Relaxed structures from a DFT study of these cases:
- the reaction [C6H6N]* + Mo(CO)6 → [C6H6N]Mo(CO)5* + CO at a full inhibitor layer of aniline (bound by aniline + OH* → C6H6N* + H2O; 4.5 per nm²) on amorphous Al2O3 with 7.2 OH per nm²
- the reaction Mo(CO)6 → Mo(CO)5* + CO at a full inhibitor layer of aniline (bound by aniline + OH* → C6H6N* + H2O; 4.5 per nm²) on amorphous Al2O3 with 7.2 OH per nm²
- Mo(CO)6 adsorbed on a full inhibitor layer of aniline (bound by aniline + OH* → C6H6N* + H2O; 4.5 per nm²) on amorphous Al2O3 with 7.2 OH per nm²
- the reaction [C6H6N]* + Mo(CO)6 → [C6H6N]Mo(CO)5* + CO at a full inhibitor layer of aniline (bound by aniline + OH* → C6H6N* + H2O; 4.5 per nm²), less one molecule per cell, on amorphous Al2O3 with 7.2 OH per nm²
- the reaction Mo(CO)6 → Mo(CO)5* + CO at a full inhibitor layer of aniline (bound by aniline + OH* → C6H6N* + H2O; 4.5 per nm²), less one molecule per cell, on amorphous Al2O3 with 7.2 OH per nm²
- Mo(CO)6 adsorbed on a full inhibitor layer of aniline (bound by aniline + OH* → C6H6N* + H2O; 4.5 per nm²), less one molecule per cell, on amorphous Al2O3 with 7.2 OH per nm²

They can include metastable forms and reference structures, such as a clean host or a free molecule. Learned potentials proposed many of the starting structures, and made any amorphous part.

A slab (Al36C36H39MoN5O62), relaxed in r2SCAN+rVV10 with the first 52 atoms held:
179
Lattice="10.3634 0 0 -0.0736 10.699 0 0 0 32.5" pbc="T T F"
H 0.559 4.656 6
H 9.607 0.713 6.199
H 5.632 10.403 6.731
O 0.467 5.129 6.829
O 9.748 10.666 6.761
H 9.216 6.821 7.071
O 5.081 10.394 7.52
H 5.85 3.325 7.611
H 1.074 0.032 7.696
O 8.667 6.339 7.703
O 9.895 2.857 7.856
O 7.309 9.059 7.923
O 7.394 1.112 8.008
O 5.21 2.731 8.013
O 2.407 3.369 8.13
Al 9.449 4.684 8.081
Al 1.776 5.05 8.104
O 2.843 6.349 8.106
Al 8.641 10.293 8.097
O 1.708 0.529 8.281
Al 1.059 2.227 8.485
Al 5.694 1.061 8.626
O 7.882 4.029 8.639
O 9.609 8.793 8.656
Al 8.473 2.212 8.85
Al 5.698 9.097 8.78
Al 8.071 7.672 8.858
O 3.776 9.044 9.201
Al 3.864 3.176 9.336
O 0.419 4.942 9.326
O 9.387 0.712 9.424
Al 3.141 7.388 9.432
O 4.031 1.361 9.509
O 6.329 7.542 9.528
Al 2.936 10.63 9.5
O 5.972 10.427 9.972
Al 6.879 4.149 10.114
O 0.801 2.328 10.245
O 5.134 4.168 10.174
Al 10.305 8.272 10.16
O 1.593 7.613 10.329
O 9.011 7.104 10.36
O 7.605 2.534 10.503
O 2.728 4.054 10.619
Al 0.226 0.58 10.739
O 4.096 6.629 10.674
Al 0.954 4.024 10.781
O 1.936 10.629 10.955
O 7.274 5.504 11.122
Al 5.875 6.843 11.183
O 9.971 9.604 11.252
Al 4.009 4.947 11.604
Al 5.867 10.113 11.64
Al 8.894 5.932 11.71
O 10.07 4.552 11.954
Al 7.998 1.806 12.09
Al 1.994 7.284 12.082
O 9.721 1.312 12.208
O 6.367 8.461 12.216
O 4.381 10.56 12.511
O 6.873 0.531 12.593
O 2.49 5.661 12.565
O 5.244 5.955 12.611
O 0.286 7.429 12.664
Al 2.542 10.399 12.683
O 4.469 3.584 12.79
Al 10.097 9.126 12.903
O 7.573 3.113 13.148
O 2.745 8.547 13.067
O 2.316 1.42 13.333
O 8.634 5.926 13.514
O 0.873 10.242 13.53
Al 0.361 1.225 13.726
Al 3.514 2.54 13.819
Al 5.991 3.375 13.754
Al 9.734 4.348 13.823
Al 7.094 8.559 13.904
Al 5.408 0.238 14.033
O 8.841 8.58 13.974
Al 2.28 5.406 14.296
Al 5.161 6.179 14.308
O 0.264 2.893 14.354
O 5.092 1.92 14.498
O 0.581 5.519 14.539
Al 9.967 7.037 14.472
O 2.614 3.733 14.804
O 6.507 7.174 14.788
H 1.655 3.361 14.856
O 6.029 4.73 14.911
O 3.518 6.579 14.86
Al 2.881 8.335 14.948
O 4.006 9.902 14.922
O 6.682 10.046 14.854
O 9.407 0.891 14.982
Al 7.651 5.603 15.091
O 1.028 8.046 15.165
O 8.659 4.128 15.306
Al 8.111 0.059 15.834
Al 9.331 2.554 15.819
H 4.119 9.89 15.892
H 1.997 1.407 16.108
H 6.794 2.155 16.117
N 8.863 6.727 16.075
H 0.952 8.095 16.13
H 8.465 7.644 16.304
N 7.576 1.737 16.617
N 2.979 8.573 16.851
H 1.031 6.259 17.037
H 4.641 6.452 16.993
N 8.73 9.591 17.045
H 9.743 9.619 17.102
H 4.011 0.556 17.245
C 2.066 1.46 17.192
H 2.485 9.407 17.165
N 10.339 2.714 17.332
C 9.265 6.167 17.347
H 6.139 9.394 17.575
H 5.461 2.991 17.674
C 0.23 6.022 17.725
C 3.192 0.956 17.833
C 1.048 2.104 17.926
C 4.162 6.717 17.926
C 7.305 1.937 18.011
H 9.838 3.258 18.029
H 7.217 5.925 17.956
C 3.284 7.811 17.971
C 8.259 5.789 18.238
C 8.175 9.21 18.266
C 6.161 2.62 18.418
C 6.784 9.172 18.424
H 9.08 0.932 18.689
C 8.185 1.459 18.984
H 5.175 5.178 18.995
C 0.549 5.544 18.991
C 4.471 5.997 19.07
C 3.326 0.992 19.215
C 2.737 8.14 19.227
C 1.201 2.133 19.332
H 1.589 5.432 19.267
H 10.059 8.877 19.251
H 2.07 8.993 19.298
C 8.979 8.878 19.364
C 8.574 5.312 19.5
H 4.21 0.591 19.693
C 6.221 8.857 19.65
C 5.889 2.794 19.772
H 5.144 8.844 19.751
H 0.426 2.611 19.92
C 9.907 5.202 19.884
C 2.31 1.588 19.955
H 4.974 3.292 20.066
H 7.779 5.033 20.181
C 7.907 1.636 20.329
C 3.923 6.333 20.303
C 3.055 7.419 20.367
C 8.407 8.539 20.579
C 6.757 2.302 20.736
C 7.025 8.536 20.737
H 10.159 4.84 20.872
H 2.389 1.641 21.036
H 8.597 1.227 21.06
H 4.179 5.771 21.193
H 2.613 7.708 21.313
H 9.049 8.257 21.406
O 0.974 9.723 21.49
H 6.576 8.274 21.688
H 6.533 2.424 21.79
C 0.589 10.235 22.434
O 10.275 3.284 22.795
C 10.319 2.251 23.28
O 7.25 10.613 23.505
C 8.428 0.081 23.73
Mo 0.048 0.414 24.184
C 2.016 0.769 24.645
O 3.109 0.979 24.896
C 0.081 9.273 25.095
O 0.143 8.25 25.596
C 9.846 1.265 25.967
O 9.546 1.733 26.963

A slab (Al36C36H39MoN5O62), relaxed in r2SCAN+rVV10 with the first 52 atoms held:
179
Lattice="10.3634 0 0 -0.0736 10.699 0 0 0 32.5" pbc="T T F"
H 0.559 4.656 6
H 9.607 0.713 6.199
H 5.632 10.403 6.731
O 0.467 5.129 6.829
O 9.748 10.666 6.761
H 9.216 6.821 7.071
O 5.081 10.394 7.52
H 5.85 3.325 7.611
H 1.074 0.032 7.696
O 8.667 6.339 7.703
O 9.895 2.857 7.856
O 7.309 9.059 7.923
O 7.394 1.112 8.008
O 5.21 2.731 8.013
O 2.407 3.369 8.13
Al 9.449 4.684 8.081
Al 1.776 5.05 8.104
O 2.843 6.349 8.106
Al 8.641 10.293 8.097
O 1.708 0.529 8.281
Al 1.059 2.227 8.485
Al 5.694 1.061 8.626
O 7.882 4.029 8.639
O 9.609 8.793 8.656
Al 8.473 2.212 8.85
Al 5.698 9.097 8.78
Al 8.071 7.672 8.858
O 3.776 9.044 9.201
Al 3.864 3.176 9.336
O 0.419 4.942 9.326
O 9.387 0.712 9.424
Al 3.141 7.388 9.432
O 4.031 1.361 9.509
O 6.329 7.542 9.528
Al 2.936 10.63 9.5
O 5.972 10.427 9.972
Al 6.879 4.149 10.114
O 0.801 2.328 10.245
O 5.134 4.168 10.174
Al 10.305 8.272 10.16
O 1.593 7.613 10.329
O 9.011 7.104 10.36
O 7.605 2.534 10.503
O 2.728 4.054 10.619
Al 0.226 0.58 10.739
O 4.096 6.629 10.674
Al 0.954 4.024 10.781
O 1.936 10.629 10.955
O 7.274 5.504 11.122
Al 5.875 6.843 11.183
O 9.971 9.604 11.252
Al 4.009 4.947 11.604
Al 5.867 10.11 11.638
Al 8.895 5.933 11.713
O 10.07 4.55 11.956
Al 7.997 1.805 12.089
Al 1.99 7.283 12.08
O 9.721 1.315 12.207
O 6.367 8.459 12.217
O 4.379 10.559 12.503
O 6.87 0.53 12.592
O 2.492 5.663 12.565
O 5.243 5.957 12.614
O 0.281 7.423 12.659
Al 2.541 10.398 12.681
O 4.473 3.582 12.781
Al 10.097 9.121 12.904
O 7.573 3.112 13.149
O 2.739 8.547 13.063
O 2.312 1.421 13.325
O 8.632 5.921 13.519
O 0.871 10.241 13.532
Al 0.356 1.222 13.728
Al 5.99 3.376 13.75
Al 3.512 2.54 13.806
Al 9.733 4.343 13.826
Al 7.094 8.553 13.906
Al 5.409 0.236 14.024
O 8.841 8.573 13.976
Al 2.28 5.412 14.296
Al 5.16 6.179 14.311
O 0.266 2.889 14.369
O 5.088 1.918 14.49
O 0.579 5.514 14.538
Al 9.962 7.031 14.475
H 1.651 3.365 14.838
O 2.614 3.737 14.788
O 6.51 7.168 14.794
O 6.026 4.727 14.911
O 3.517 6.583 14.867
Al 2.873 8.34 14.943
O 4.008 9.895 14.908
O 6.678 10.04 14.851
O 9.39 0.89 14.969
Al 7.65 5.598 15.098
O 1.021 8.039 15.154
O 8.658 4.123 15.309
Al 8.102 0.056 15.829
Al 9.317 2.545 15.822
H 4.102 9.899 15.881
H 1.986 1.547 16.002
H 6.786 2.148 16.052
N 8.87 6.71 16.091
H 0.946 8.115 16.118
H 8.476 7.626 16.333
N 7.549 1.739 16.589
N 2.938 8.61 16.842
H 4.071 0.726 17.005
H 1.047 6.246 17.037
H 4.619 6.518 17.045
N 8.735 9.599 17.042
C 2.069 1.481 17.082
H 2.454 9.459 17.13
H 9.747 9.649 17.1
C 9.283 6.126 17.35
N 10.295 2.614 17.363
H 5.428 3.074 17.517
C 3.235 0.983 17.648
H 6.146 9.375 17.58
C 0.251 5.974 17.717
C 1.029 1.988 17.888
C 7.213 1.96 17.965
H 7.24 5.864 17.968
C 4.127 6.794 17.969
C 3.233 7.876 17.981
H 9.78 3.077 18.105
C 8.285 5.721 18.238
C 6.068 2.68 18.303
C 8.187 9.196 18.259
C 6.797 9.147 18.423
H 8.913 0.903 18.748
C 3.383 0.862 19.022
C 8.02 1.458 18.99
C 0.581 5.454 18.965
H 5.174 5.317 19.091
C 4.445 6.116 19.135
H 1.624 5.345 19.236
C 2.663 8.223 19.222
H 10.078 8.875 19.233
C 1.196 1.856 19.286
C 8.999 8.862 19.35
H 1.979 9.064 19.265
H 4.294 0.462 19.447
C 8.607 5.2 19.481
C 5.711 2.853 19.636
C 6.244 8.821 19.651
C 2.338 1.294 19.83
C 9.944 5.075 19.849
H 5.167 8.806 19.758
H 0.403 2.22 19.933
H 4.788 3.366 19.876
H 7.818 4.896 20.158
C 7.662 1.643 20.317
C 3.882 6.474 20.355
C 2.984 7.537 20.383
C 8.437 8.51 20.566
C 6.503 2.335 20.651
C 7.055 8.498 20.731
H 10.202 4.677 20.823
H 2.43 1.203 20.907
H 8.286 1.21 21.09
H 4.148 5.945 21.26
H 2.527 7.841 21.319
H 9.087 8.243 21.391
H 6.215 2.46 21.687
H 6.614 8.228 21.683
O 2.365 3.982 21.855
O 0.175 10.554 22.042
C 1.734 3.393 22.602
C 0.365 0.772 22.711
O 8.35 3.859 22.97
C 9.285 3.304 23.319
Mo 0.624 2.364 23.989
C 2.35 1.483 24.666
O 3.318 1.001 25.031
C 0.908 3.894 25.325
C 9.887 1.349 25.397
O 1.071 4.739 26.075
O 9.277 0.787 26.181

A slab (Al36C36H39MoN5O62), relaxed in r2SCAN+rVV10 with the first 52 atoms held:
179
Lattice="10.3634 0 0 -0.0736 10.699 0 0 0 32.5" pbc="T T F"
H 0.559 4.656 6
H 9.607 0.713 6.199
H 5.632 10.403 6.731
O 0.467 5.129 6.829
O 9.748 10.666 6.761
H 9.216 6.821 7.071
O 5.081 10.394 7.52
H 5.85 3.325 7.611
H 1.074 0.032 7.696
O 8.667 6.339 7.703
O 9.895 2.857 7.856
O 7.309 9.059 7.923
O 7.394 1.112 8.008
O 5.21 2.731 8.013
O 2.407 3.369 8.13
Al 9.449 4.684 8.081
Al 1.776 5.05 8.104
O 2.843 6.349 8.106
Al 8.641 10.293 8.097
O 1.708 0.529 8.281
Al 1.059 2.227 8.485
Al 5.694 1.061 8.626
O 7.882 4.029 8.639
O 9.609 8.793 8.656
Al 8.473 2.212 8.85
Al 5.698 9.097 8.78
Al 8.071 7.672 8.858
O 3.776 9.044 9.201
Al 3.864 3.176 9.336
O 0.419 4.942 9.326
O 9.387 0.712 9.424
Al 3.141 7.388 9.432
O 4.031 1.361 9.509
O 6.329 7.542 9.528
Al 2.936 10.63 9.5
O 5.972 10.427 9.972
Al 6.879 4.149 10.114
O 0.801 2.328 10.245
O 5.134 4.168 10.174
Al 10.305 8.272 10.16
O 1.593 7.613 10.329
O 9.011 7.104 10.36
O 7.605 2.534 10.503
O 2.728 4.054 10.619
Al 0.226 0.58 10.739
O 4.096 6.629 10.674
Al 0.954 4.024 10.781
O 1.936 10.629 10.955
O 7.274 5.504 11.122
Al 5.875 6.843 11.183
O 9.971 9.604 11.252
Al 4.009 4.947 11.604
Al 5.867 10.112 11.64
Al 8.894 5.932 11.71
O 10.071 4.553 11.954
Al 7.997 1.806 12.09
Al 1.994 7.285 12.083
O 9.721 1.313 12.207
O 6.367 8.46 12.215
O 4.381 10.56 12.51
O 6.873 0.53 12.593
O 2.49 5.661 12.564
O 5.244 5.955 12.611
O 0.287 7.431 12.665
Al 2.542 10.399 12.683
O 4.468 3.585 12.79
Al 10.098 9.127 12.903
O 7.569 3.113 13.147
O 2.745 8.548 13.068
O 2.316 1.421 13.33
O 8.636 5.927 13.514
O 0.873 10.243 13.53
Al 0.36 1.226 13.725
Al 3.513 2.54 13.817
Al 5.989 3.376 13.754
Al 9.738 4.351 13.824
Al 7.095 8.558 13.903
Al 5.408 0.238 14.031
O 8.841 8.581 13.974
Al 2.281 5.407 14.296
Al 5.161 6.179 14.307
O 0.265 2.894 14.355
O 5.091 1.92 14.497
O 0.582 5.521 14.539
Al 9.968 7.039 14.473
O 2.614 3.735 14.803
O 6.508 7.173 14.787
H 1.655 3.363 14.856
O 6.029 4.731 14.911
O 3.518 6.58 14.859
Al 2.881 8.337 14.949
O 4.004 9.904 14.922
O 6.681 10.044 14.853
O 9.403 0.893 14.977
Al 7.651 5.603 15.091
O 1.028 8.049 15.165
O 8.659 4.129 15.304
Al 8.11 0.059 15.83
Al 9.327 2.554 15.816
H 4.117 9.896 15.893
H 2.011 1.434 16.105
H 6.788 2.154 16.101
N 8.864 6.725 16.077
H 0.95 8.102 16.13
H 8.467 7.642 16.31
N 7.568 1.738 16.606
N 2.979 8.571 16.854
H 1.034 6.261 17.034
H 4.63 6.442 16.992
N 8.737 9.599 17.044
H 9.75 9.64 17.103
H 4.017 0.571 17.243
C 2.065 1.459 17.19
H 2.491 9.408 17.169
N 10.331 2.701 17.334
C 9.268 6.159 17.345
H 6.149 9.363 17.567
H 5.435 2.978 17.651
C 0.234 6.014 17.72
C 3.187 0.947 17.832
C 1.034 2.079 17.927
C 4.151 6.706 17.925
C 7.284 1.934 17.998
H 9.825 3.233 18.036
H 7.222 5.905 17.956
C 3.278 7.804 17.972
C 8.265 5.769 18.234
C 8.184 9.205 18.263
C 6.133 2.609 18.399
C 6.794 9.145 18.416
H 9.058 0.935 18.686
C 8.159 1.457 18.976
H 5.156 5.158 18.988
C 0.557 5.521 18.98
C 4.456 5.98 19.066
C 3.303 0.946 19.216
C 2.731 8.131 19.229
C 1.169 2.07 19.334
H 1.598 5.407 19.253
H 10.072 8.91 19.256
H 2.067 8.985 19.304
C 8.991 8.882 19.361
C 8.583 5.278 19.49
C 6.232 8.812 19.638
H 4.183 0.539 19.694
H 5.155 8.784 19.735
C 5.849 2.776 19.75
H 0.385 2.53 19.926
C 9.917 5.166 19.871
C 2.272 1.514 19.957
H 4.928 3.267 20.04
H 7.79 4.988 20.169
C 7.87 1.629 20.32
C 3.908 6.314 20.299
C 3.045 7.403 20.366
C 8.419 8.521 20.571
C 6.713 2.287 20.72
C 7.037 8.493 20.724
H 10.172 4.791 20.854
H 2.336 1.536 21.041
H 8.557 1.221 21.053
H 4.161 5.748 21.188
H 2.603 7.691 21.313
H 9.062 8.243 21.398
O 0.966 9.686 21.584
H 6.59 8.216 21.671
H 6.48 2.405 21.772
C 0.511 10.184 22.503
O 10.239 3.235 22.832
C 10.23 2.203 23.32
O 7.086 10.656 23.383
C 8.259 0.088 23.652
Mo 10.224 0.359 24.216
C 1.8 0.655 24.815
O 2.879 0.826 25.147
C 10.136 9.208 25.112
O 10.129 8.177 25.601
C 9.578 1.211 25.968
O 9.23 1.688 26.945

A slab (Al36C30H34MoN4O63), relaxed in r2SCAN+rVV10 with the first 52 atoms held:
168
Lattice="10.3634 0 0 -0.0736 10.699 0 0 0 35" pbc="T T F"
H 0.559 4.656 6
H 9.607 0.713 6.199
H 5.632 10.403 6.731
O 0.467 5.129 6.829
O 9.748 10.666 6.761
H 9.216 6.821 7.071
O 5.081 10.394 7.52
H 5.85 3.325 7.611
H 1.074 0.032 7.696
O 8.667 6.339 7.703
O 9.895 2.857 7.856
O 7.309 9.059 7.923
O 7.394 1.112 8.008
O 5.21 2.731 8.013
O 2.407 3.369 8.13
Al 9.449 4.684 8.081
Al 1.776 5.05 8.104
O 2.843 6.349 8.106
Al 8.641 10.293 8.097
O 1.708 0.529 8.281
Al 1.059 2.227 8.485
Al 5.694 1.061 8.626
O 7.882 4.029 8.639
O 9.609 8.793 8.656
Al 8.473 2.212 8.85
Al 5.698 9.097 8.78
Al 8.071 7.672 8.858
O 3.776 9.044 9.201
Al 3.864 3.176 9.336
O 0.419 4.942 9.326
O 9.387 0.712 9.424
Al 3.141 7.388 9.432
O 4.031 1.361 9.509
O 6.329 7.542 9.528
Al 2.936 10.63 9.5
O 5.972 10.427 9.972
Al 6.879 4.149 10.114
O 0.801 2.328 10.245
O 5.134 4.168 10.174
Al 10.305 8.272 10.16
O 1.593 7.613 10.329
O 9.011 7.104 10.36
O 7.605 2.534 10.503
O 2.728 4.054 10.619
Al 0.226 0.58 10.739
O 4.096 6.629 10.674
Al 0.954 4.024 10.781
O 1.936 10.629 10.955
O 7.274 5.504 11.122
Al 5.875 6.843 11.183
O 9.971 9.604 11.252
Al 4.009 4.947 11.604
Al 5.862 10.109 11.637
Al 8.899 5.921 11.708
O 10.065 4.532 11.956
Al 8.002 1.805 12.09
Al 1.998 7.285 12.078
O 9.723 1.308 12.218
O 6.358 8.457 12.215
O 4.373 10.56 12.501
O 6.859 0.543 12.584
O 2.491 5.664 12.564
O 5.244 5.959 12.617
O 0.284 7.417 12.647
Al 2.537 10.406 12.681
O 4.479 3.584 12.78
Al 10.104 9.122 12.898
O 2.73 8.555 13.069
O 7.6 3.111 13.166
O 2.31 1.423 13.338
O 8.623 5.899 13.51
O 0.875 10.235 13.541
Al 6.002 3.386 13.746
Al 0.341 1.206 13.755
Al 3.516 2.543 13.806
Al 9.703 4.316 13.84
Al 7.094 8.538 13.899
O 8.835 8.573 13.935
Al 5.413 0.238 14.012
Al 2.264 5.423 14.297
Al 5.161 6.183 14.318
O 0.228 2.864 14.414
Al 9.952 7.014 14.426
O 5.096 1.922 14.482
O 0.561 5.492 14.522
O 2.616 3.745 14.787
O 6.517 7.164 14.812
O 6.672 10.026 14.827
H 1.671 3.369 14.874
O 6.037 4.734 14.908
O 3.516 6.591 14.855
O 4.033 9.888 14.92
O 9.385 0.84 15.003
Al 2.85 8.352 14.951
Al 7.665 5.621 15.12
O 0.995 7.988 15.155
O 8.647 4.134 15.357
Al 8.082 0.004 15.84
Al 9.282 2.521 15.842
H 6.773 2.085 15.912
O 8.893 6.725 15.926
H 4.224 9.885 15.873
H 1.899 1.542 16.03
H 0.893 8.059 16.114
H 8.635 7.57 16.349
N 7.488 1.704 16.529
N 2.929 8.622 16.825
H 4.092 0.954 16.962
H 3.092 5.928 17.019
N 8.586 9.427 17.027
C 2.04 1.551 17.106
H 5.975 8.846 17.096
H 2.777 9.589 17.104
H 5.855 3.706 17.182
H 9.561 9.557 17.286
N 10.17 2.475 17.444
C 3.272 1.185 17.636
C 0.989 1.988 17.938
C 7.082 2.072 17.852
C 2.664 6.42 17.882
C 2.535 7.822 17.892
C 6.231 3.164 18.044
C 6.502 8.634 18.022
C 7.878 8.882 18.114
H 9.602 2.83 18.205
H 8.22 0.537 18.837
C 3.493 1.153 19.006
C 7.55 1.376 18.965
H 2.444 4.582 18.953
C 2.326 5.66 18.994
H 4.741 7.93 19.011
C 5.806 8.105 19.101
C 2.024 8.415 19.063
H 1.924 9.497 19.103
C 1.224 1.924 19.331
C 5.845 3.542 19.324
C 8.534 8.563 19.308
H 4.456 0.863 19.404
H 9.603 8.74 19.389
H 5.177 4.387 19.451
C 2.442 1.514 19.847
O 9.143 4.638 19.845
H 0.423 2.222 20.002
C 7.145 1.746 20.241
C 1.862 6.268 20.155
C 1.712 7.652 20.176
C 6.462 7.803 20.289
C 6.295 2.83 20.431
C 7.83 8.033 20.379
H 2.581 1.489 20.922
C 9.214 4.609 20.981
H 1.629 5.675 21.029
H 7.49 1.161 21.084
H 5.911 7.398 21.128
H 1.352 8.148 21.07
H 8.36 7.806 21.297
H 5.968 3.105 21.426
O 1.968 3.468 22.869
C 0.903 3.875 22.936
Mo 9.344 4.589 23.051
C 7.401 5.255 23.125
C 10.046 6.515 23.095
C 8.664 2.66 23.218
O 6.312 5.598 23.158
O 0.075 7.583 23.197
O 8.298 1.595 23.408
C 9.465 4.612 25.094
O 9.528 4.637 26.234

A slab (Al36C30H34MoN4O63), relaxed in r2SCAN+rVV10 with the first 52 atoms held:
168
Lattice="10.3634 0 0 -0.0736 10.699 0 0 0 35" pbc="T T F"
H 0.559 4.656 6
H 9.607 0.713 6.199
H 5.632 10.403 6.731
O 0.467 5.129 6.829
O 9.748 10.666 6.761
H 9.216 6.821 7.071
O 5.081 10.394 7.52
H 5.85 3.325 7.611
H 1.074 0.032 7.696
O 8.667 6.339 7.703
O 9.895 2.857 7.856
O 7.309 9.059 7.923
O 7.394 1.112 8.008
O 5.21 2.731 8.013
O 2.407 3.369 8.13
Al 9.449 4.684 8.081
Al 1.776 5.05 8.104
O 2.843 6.349 8.106
Al 8.641 10.293 8.097
O 1.708 0.529 8.281
Al 1.059 2.227 8.485
Al 5.694 1.061 8.626
O 7.882 4.029 8.639
O 9.609 8.793 8.656
Al 8.473 2.212 8.85
Al 5.698 9.097 8.78
Al 8.071 7.672 8.858
O 3.776 9.044 9.201
Al 3.864 3.176 9.336
O 0.419 4.942 9.326
O 9.387 0.712 9.424
Al 3.141 7.388 9.432
O 4.031 1.361 9.509
O 6.329 7.542 9.528
Al 2.936 10.63 9.5
O 5.972 10.427 9.972
Al 6.879 4.149 10.114
O 0.801 2.328 10.245
O 5.134 4.168 10.174
Al 10.305 8.272 10.16
O 1.593 7.613 10.329
O 9.011 7.104 10.36
O 7.605 2.534 10.503
O 2.728 4.054 10.619
Al 0.226 0.58 10.739
O 4.096 6.629 10.674
Al 0.954 4.024 10.781
O 1.936 10.629 10.955
O 7.274 5.504 11.122
Al 5.875 6.843 11.183
O 9.971 9.604 11.252
Al 4.009 4.947 11.604
Al 5.86 10.107 11.636
Al 8.902 5.923 11.707
O 10.061 4.527 11.951
Al 8.004 1.804 12.088
Al 1.994 7.279 12.074
O 9.724 1.303 12.224
O 6.359 8.459 12.222
O 4.374 10.568 12.501
O 6.857 0.545 12.578
O 2.495 5.665 12.57
O 5.238 5.965 12.623
O 0.273 7.4 12.627
Al 2.541 10.405 12.672
O 4.487 3.579 12.775
Al 10.109 9.11 12.897
O 2.725 8.554 13.057
O 7.609 3.11 13.169
O 2.317 1.414 13.349
O 8.615 5.887 13.508
O 0.879 10.228 13.535
Al 6.007 3.384 13.745
Al 0.345 1.195 13.759
Al 3.526 2.539 13.804
Al 9.691 4.302 13.83
Al 7.096 8.543 13.913
O 8.839 8.558 13.933
Al 5.441 0.235 14.008
Al 2.258 5.426 14.303
Al 5.153 6.19 14.327
O 0.227 2.857 14.404
Al 9.941 6.996 14.415
O 5.106 1.917 14.482
O 0.552 5.477 14.514
O 2.62 3.745 14.776
O 6.517 7.164 14.82
O 6.717 10.049 14.828
H 1.677 3.368 14.862
O 6.033 4.733 14.906
O 3.506 6.594 14.883
Al 2.837 8.36 14.934
O 4.127 9.807 14.901
O 9.42 0.825 15.037
Al 7.66 5.612 15.119
O 0.98 7.969 15.116
O 8.647 4.125 15.359
Al 9.311 2.522 15.848
H 4.355 9.742 15.846
Al 8.111 0.002 15.876
H 6.824 2.093 15.94
O 8.888 6.714 15.922
H 1.934 1.55 15.969
H 0.855 8.104 16.067
H 8.597 7.553 16.332
N 7.534 1.711 16.562
H 4.148 0.988 16.846
N 2.818 8.772 16.777
H 2.718 9.769 16.946
C 2.106 1.591 17.039
N 8.469 9.399 17.09
H 5.89 3.704 17.151
H 2.849 6.13 17.242
N 10.238 2.505 17.428
H 9.431 9.319 17.406
C 3.352 1.237 17.542
H 5.907 10.062 17.506
C 1.076 2.037 17.89
C 7.131 2.109 17.877
C 2.246 8.108 17.851
C 6.264 3.194 18.033
C 2.321 6.71 17.991
C 7.589 8.815 18.022
C 6.254 9.229 18.113
H 9.683 2.855 18.2
H 9.049 7.444 18.817
H 1.52 9.916 18.781
H 8.278 0.61 18.909
C 3.608 1.22 18.906
C 8.019 7.784 18.87
C 1.591 8.835 18.868
C 7.602 1.449 19.015
C 5.381 8.639 19.015
C 1.796 6.078 19.109
H 4.359 8.991 19.074
H 1.879 4.998 19.191
H 4.582 0.939 19.285
C 1.351 1.993 19.275
C 5.852 3.596 19.295
H 5.167 4.431 19.39
C 2.579 1.588 19.768
C 7.139 7.199 19.77
C 5.814 7.615 19.848
O 9.19 4.471 19.894
H 0.563 2.285 19.958
C 1.092 8.196 19.992
C 1.194 6.816 20.123
C 7.172 1.85 20.275
C 6.297 2.921 20.425
H 7.493 6.4 20.411
H 5.128 7.156 20.55
H 2.741 1.563 20.84
H 0.612 8.783 20.768
C 9.483 4.211 20.965
H 0.804 6.326 21.005
H 7.514 1.3 21.145
H 5.948 3.215 21.407
O 2.775 4.209 22.073
O 10.247 0.662 22.228
C 1.679 4.055 22.349
C 10.195 1.78 22.454
Mo 10.073 3.784 22.892
C 9.91 5.78 23.357
C 8.129 3.503 23.481
O 9.81 6.886 23.62
O 7.056 3.336 23.837
C 0.333 3.391 24.809
O 0.681 3.177 25.874
